Relaxed structures: I-4 ZnAl2Te4(100) on Fd-3m ZnGa2O4(100)

1 cell of ZnAl2Te4(100) on 2 of ZnGa2O4(100), with [010] along [011]; the film is strained by −0.6% and −2.0% in the plane and +1.4% along its normal. The learned potential PET-MAD placed the film on the substrate, for up to three pairs of terminations. DFT then relaxed up to 6 Å on each side of the interface, with the rest of the substrate held and the rest of the film rigid, and the same atoms of each slab alone.

The interface (12 Al, 36 Ga, 72 O, 24 Te and 24 Zn atoms), relaxed in r2SCAN+rVV10:
168
Lattice="5.8848 0 0 0 11.7696 0 0 0 51.2" pbc="T T F"
O 1.43 2.676 6.781
O 4.224 3.878 6.801
O 1.43 8.561 6.781
O 4.224 9.763 6.801
Ga 5.842 3.439 7.144
Ga 5.842 9.323 7.144
Zn 2.922 2.997 7.837
Zn 2.922 8.882 7.837
O 5.827 1.24 8.939
O 0.058 4.543 8.89
O 5.827 7.125 8.939
O 0.058 10.428 8.89
Ga 1.42 0.058 9.142
O 2.95 1.308 9.063
O 2.896 4.616 9.145
Ga 4.431 5.833 9.087
Ga 1.42 5.943 9.142
O 2.95 7.192 9.063
O 2.896 10.501 9.145
Ga 4.431 11.718 9.087
Zn 0.006 2.873 10.068
Zn 0.006 8.758 10.068
O 4.273 5.873 11.047
O 4.273 11.758 11.047
O 1.605 0.027 11.075
Ga 2.963 1.48 11.1
Ga 2.927 4.418 11.118
O 1.605 5.912 11.075
Ga 2.963 7.365 11.1
Ga 2.927 10.302 11.118
O 1.61 2.937 11.197
O 4.279 2.945 11.194
O 1.61 8.822 11.197
O 4.279 8.83 11.194
Zn 5.872 0.001 12.183
Zn 5.872 5.886 12.183
O 2.942 1.605 13.095
O 2.942 4.279 13.095
O 2.942 7.49 13.095
O 2.942 10.164 13.095
Ga 1.471 2.942 13.19
Ga 4.414 2.942 13.19
Ga 1.471 8.827 13.19
Ga 4.414 8.827 13.19
O 0 1.605 13.285
O 0 4.279 13.285
O 0 7.49 13.285
O 0 10.164 13.285
Zn 2.942 0 14.23
Zn 2.942 5.885 14.23
O 1.337 2.942 15.175
O 4.548 2.942 15.175
O 1.337 8.827 15.175
O 4.548 8.827 15.175
Ga 0 1.471 15.27
Ga 0 4.414 15.27
Ga 0 7.356 15.27
Ga 0 10.298 15.27
O 1.337 0 15.365
O 4.548 0 15.365
O 1.337 5.885 15.365
O 4.548 5.885 15.365
Zn 2.942 2.942 16.311
Zn 2.942 8.827 16.311
O 0 1.337 17.256
O 0 4.548 17.256
O 0 7.222 17.256
O 0 10.433 17.256
Ga 1.471 0 17.351
Ga 4.414 0 17.351
O 2.942 1.337 17.446
O 2.942 4.548 17.446
Ga 1.471 5.885 17.351
Ga 4.414 5.885 17.351
O 2.942 7.222 17.446
O 2.942 10.433 17.446
Zn 0 2.942 18.391
Zn 0 8.827 18.391
O 1.605 0 19.337
O 4.279 0 19.337
O 1.605 5.885 19.337
O 4.279 5.885 19.337
Ga 2.942 1.471 19.431
Ga 2.942 4.414 19.431
Ga 2.942 7.356 19.431
Ga 2.942 10.298 19.431
O 1.605 2.942 19.526
O 4.279 2.942 19.526
O 1.605 8.827 19.526
O 4.279 8.827 19.526
Zn 0.001 5.859 20.464
Zn 0.001 11.687 20.47
O 2.929 1.622 21.409
O 2.941 4.269 21.432
O 2.952 7.492 21.38
O 2.946 10.166 21.407
Ga 1.453 2.955 21.506
Ga 4.425 2.958 21.488
O 0.034 7.492 21.531
Ga 1.479 8.827 21.525
Ga 4.432 8.828 21.517
O 5.869 1.556 21.567
O 0.013 4.259 21.62
O 0.008 10.183 21.739
Zn 3.015 5.916 22.537
Zn 2.918 11.768 22.45
O 4.517 8.705 23.443
Ga 5.845 1.354 23.474
O 1.254 2.874 23.498
O 4.57 2.87 23.466
Ga 0.011 7.284 23.477
O 1.387 8.697 23.476
O 4.654 5.888 23.563
Ga 5.83 4.413 23.687
O 1.355 0.045 23.824
O 1.445 5.903 23.792
O 4.389 0.095 23.872
Ga 0.044 10.182 23.866
Zn 2.944 2.888 24.451
Zn 3 8.584 24.71
Ga 2.902 0.029 25.215
Ga 1.948 5.755 25.667
O 2.765 10.148 25.783
O 2.827 4.144 25.867
O 2.795 1.625 26.042
O 3.049 7.131 26.208
Te 5.638 9.261 26.29
Te 5.713 4.622 26.419
Al 2.373 2.979 27.184
Al 4.286 6.611 27.427
Zn 1.932 9.451 27.51
Te 0.462 1.672 28.727
Te 3.507 10.761 29.043
Te 3.117 4.721 29.069
Te 0.323 7.388 29.147
Zn 4.873 3.251 30.411
Al 1.827 0.346 30.527
Al 4.858 9.081 30.558
Te 3.248 7.585 31.947
Te 0.481 4.821 31.965
Te 3.408 1.701 32.118
Te 0.284 10.706 32.098
Al 1.856 3.255 33.551
Al 4.8 6.204 33.554
Zn 1.854 9.153 33.552
Te 0.306 1.7 34.992
Te 3.423 10.706 35.009
Te 3.226 4.822 35.143
Te 0.465 7.585 35.162
Al 1.858 0.319 36.599
Zn 4.796 3.268 36.596
Al 4.798 9.14 36.596
Te 3.248 7.585 38.036
Te 0.481 4.821 38.054
Te 3.408 1.701 38.207
Te 0.284 10.706 38.187
Al 1.849 3.264 39.642
Al 4.792 6.193 39.635
Zn 1.863 9.133 39.635
Te 0.389 1.62 41.059
Te 3.33 10.79 41.064
Te 3.223 4.833 41.251
Te 0.475 7.543 41.286
Al 5.199 9.602 42.313
Zn 4.398 2.782 42.392
Al 1.892 0.382 42.91
Te 0.446 10.527 44.344
Te 3.264 1.879 44.427

The strained slab of I-4 ZnAl2Te4(100) alone (12 Al, 24 Te and 6 Zn atoms), relaxed in r2SCAN+rVV10:
42
Lattice="5.8848 0 0 0 11.7696 0 0 0 32" pbc="T T F"
Te 0.087 1.998 6.639
Te 2.884 5.156 6.729
Al 1.442 3.517 8.146
Zn 4.794 1.139 8.669
Al 4.027 6.065 8.751
Te 2.863 8.136 9.785
Te 0.099 10.849 9.82
Te 2.939 2.3 10.022
Te 0.018 4.894 10
Al 1.488 0.644 11.423
Zn 1.473 6.55 11.44
Al 4.429 9.484 11.44
Te 5.815 2.208 12.871
Te 3.048 4.971 12.889
Te 0.09 8.092 13.042
Te 2.851 10.856 13.022
Zn 4.42 0.64 14.476
Al 1.482 3.588 14.478
Al 4.423 6.537 14.475
Te 2.873 8.092 15.916
Te 0.105 10.856 15.933
Te 3.032 2.207 16.086
Te 5.793 4.971 16.066
Al 1.48 0.652 17.52
Zn 1.478 6.524 17.52
Al 4.425 9.473 17.523
Te 5.815 2.208 18.96
Te 3.048 4.971 18.977
Te 0.09 8.092 19.131
Te 2.851 10.856 19.111
Zn 4.43 0.659 20.559
Al 1.474 3.6 20.558
Al 4.415 6.528 20.566
Te 2.955 8.173 21.983
Te 0.012 10.772 21.988
Te 3.042 2.25 22.209
Te 5.79 4.96 22.174
Al 1.881 0.19 23.237
Zn 1.08 7.011 23.315
Al 4.459 9.41 23.834
Te 3.013 11.035 25.268
Te 5.83 7.913 25.351

The interface (12 Al, 36 Ga, 72 O, 24 Te and 24 Zn atoms), relaxed in r2SCAN+rVV10:
168
Lattice="5.8848 0 0 0 11.7696 0 0 0 51.2" pbc="T T F"
O 1.332 3.342 6.652
O 1.332 9.227 6.652
O 4.409 5.254 7.04
O 4.409 11.139 7.04
Ga 5.814 4.226 7.123
Ga 5.814 10.111 7.123
Zn 2.412 2.984 8.119
Zn 2.412 8.868 8.119
Ga 4.343 5.882 8.841
Ga 4.343 11.767 8.841
O 5.83 1.241 8.969
O 5.83 7.126 8.969
O 2.846 1.336 9.057
O 0.041 4.487 9.056
O 2.846 7.221 9.057
O 0.041 10.371 9.056
O 2.821 4.586 9.195
O 2.821 10.471 9.195
Ga 1.335 0.024 9.285
Ga 1.335 5.909 9.285
Zn 5.871 2.815 10.122
Zn 5.871 8.7 10.122
O 4.246 0.009 11.001
O 4.246 5.894 11.001
O 1.597 0.03 11.163
Ga 2.969 1.47 11.153
O 1.618 2.926 11.237
O 4.271 2.94 11.237
Ga 2.954 4.426 11.153
O 1.597 5.915 11.163
Ga 2.969 7.355 11.153
O 1.618 8.811 11.237
O 4.271 8.825 11.237
Ga 2.954 10.311 11.153
Zn 5.804 0 12.197
Zn 5.804 5.884 12.197
O 2.942 1.605 13.132
O 2.942 4.279 13.132
O 2.942 7.49 13.132
O 2.942 10.164 13.132
Ga 1.471 2.942 13.227
Ga 4.414 2.942 13.227
Ga 1.471 8.827 13.227
Ga 4.414 8.827 13.227
O 0 1.605 13.322
O 0 4.279 13.322
O 0 7.49 13.322
O 0 10.164 13.322
Zn 2.942 0 14.267
Zn 2.942 5.885 14.267
O 1.337 2.942 15.213
O 4.548 2.942 15.213
O 1.337 8.827 15.213
O 4.548 8.827 15.213
Ga 0 1.471 15.308
Ga 0 4.414 15.308
Ga 0 7.356 15.308
Ga 0 10.298 15.308
O 1.337 0 15.403
O 4.548 0 15.403
O 1.337 5.885 15.403
O 4.548 5.885 15.403
Zn 2.942 2.942 16.348
Zn 2.942 8.827 16.348
O 0 1.337 17.293
O 0 4.548 17.293
O 0 7.222 17.293
O 0 10.433 17.293
Ga 1.471 0 17.388
Ga 4.414 0 17.388
Ga 1.471 5.885 17.388
Ga 4.414 5.885 17.388
O 2.942 1.337 17.483
O 2.942 4.548 17.483
O 2.942 7.222 17.483
O 2.942 10.433 17.483
Zn 0 2.942 18.429
Zn 0 8.827 18.429
O 1.605 0 19.374
O 4.279 0 19.374
O 1.605 5.885 19.374
O 4.279 5.885 19.374
Ga 2.942 1.471 19.469
Ga 2.942 4.414 19.469
Ga 2.942 7.356 19.469
Ga 2.942 10.298 19.469
O 1.605 2.942 19.564
O 4.279 2.942 19.564
O 1.605 8.827 19.564
O 4.279 8.827 19.564
Zn 5.875 5.927 20.499
Zn 0.007 11.713 20.509
O 2.954 4.284 21.448
O 0.026 1.628 21.545
O 2.977 1.605 21.451
Ga 1.51 2.94 21.529
Ga 4.426 2.951 21.502
O 2.921 7.484 21.461
Ga 1.424 8.777 21.548
O 2.933 10.158 21.471
O 0.033 4.273 21.583
Ga 4.392 8.859 21.588
O 5.789 7.485 21.665
O 0.014 10.148 21.675
Zn 2.949 5.882 22.621
Zn 3.121 11.757 22.607
Ga 0.013 1.433 23.453
O 4.582 2.905 23.493
O 1.346 2.974 23.53
Ga 5.88 4.457 23.487
O 1.259 8.683 23.469
O 1.461 0.198 23.678
O 4.582 5.799 23.669
Ga 5.678 7.343 23.715
O 4.49 8.918 23.659
O 4.745 11.741 23.703
O 1.31 5.886 23.812
Ga 0.098 10.286 23.75
Zn 3.015 2.563 24.661
Zn 2.732 9.094 24.701
O 1.167 10.174 25.489
Ga 1.611 0.14 25.633
Ga 1.666 6.368 25.633
O 5.88 7.16 25.777
O 3.09 7.552 25.795
O 3.176 0.976 25.917
Te 0.104 2.159 26.464
Te 3.173 4.504 26.476
Al 4.454 6.975 26.82
Zn 4.09 0.859 27.652
Al 1.429 3.593 28.202
Te 2.977 8.165 28.901
Te 5.826 10.898 28.942
Te 5.708 5.391 29.03
Te 3.049 2.192 29.611
Zn 1.553 6.612 30.58
Al 4.405 9.46 30.632
Al 1.35 0.55 30.672
Te 5.808 2.22 32.081
Te 3.04 4.984 32.098
Te 2.843 10.869 32.232
Te 0.083 8.105 32.251
Zn 4.413 0.653 33.685
Al 1.475 3.601 33.688
Al 4.416 6.55 33.685
Te 2.865 8.105 35.125
Te 0.098 10.869 35.143
Te 3.025 2.22 35.296
Te 5.786 4.984 35.276
Al 1.473 0.665 36.729
Zn 1.471 6.537 36.73
Al 4.417 9.486 36.732
Te 5.808 2.22 38.17
Te 3.04 4.984 38.187
Te 0.083 8.105 38.34
Te 2.843 10.869 38.321
Zn 4.423 0.672 39.769
Al 1.466 3.612 39.768
Al 4.408 6.541 39.776
Te 2.948 8.186 41.193
Te 0.004 10.784 41.198
Te 3.035 2.263 41.419
Te 5.782 4.973 41.384
Al 1.874 0.203 42.447
Zn 1.073 7.024 42.525
Al 4.452 9.423 43.043
Te 3.006 11.048 44.477
Te 5.823 7.926 44.561
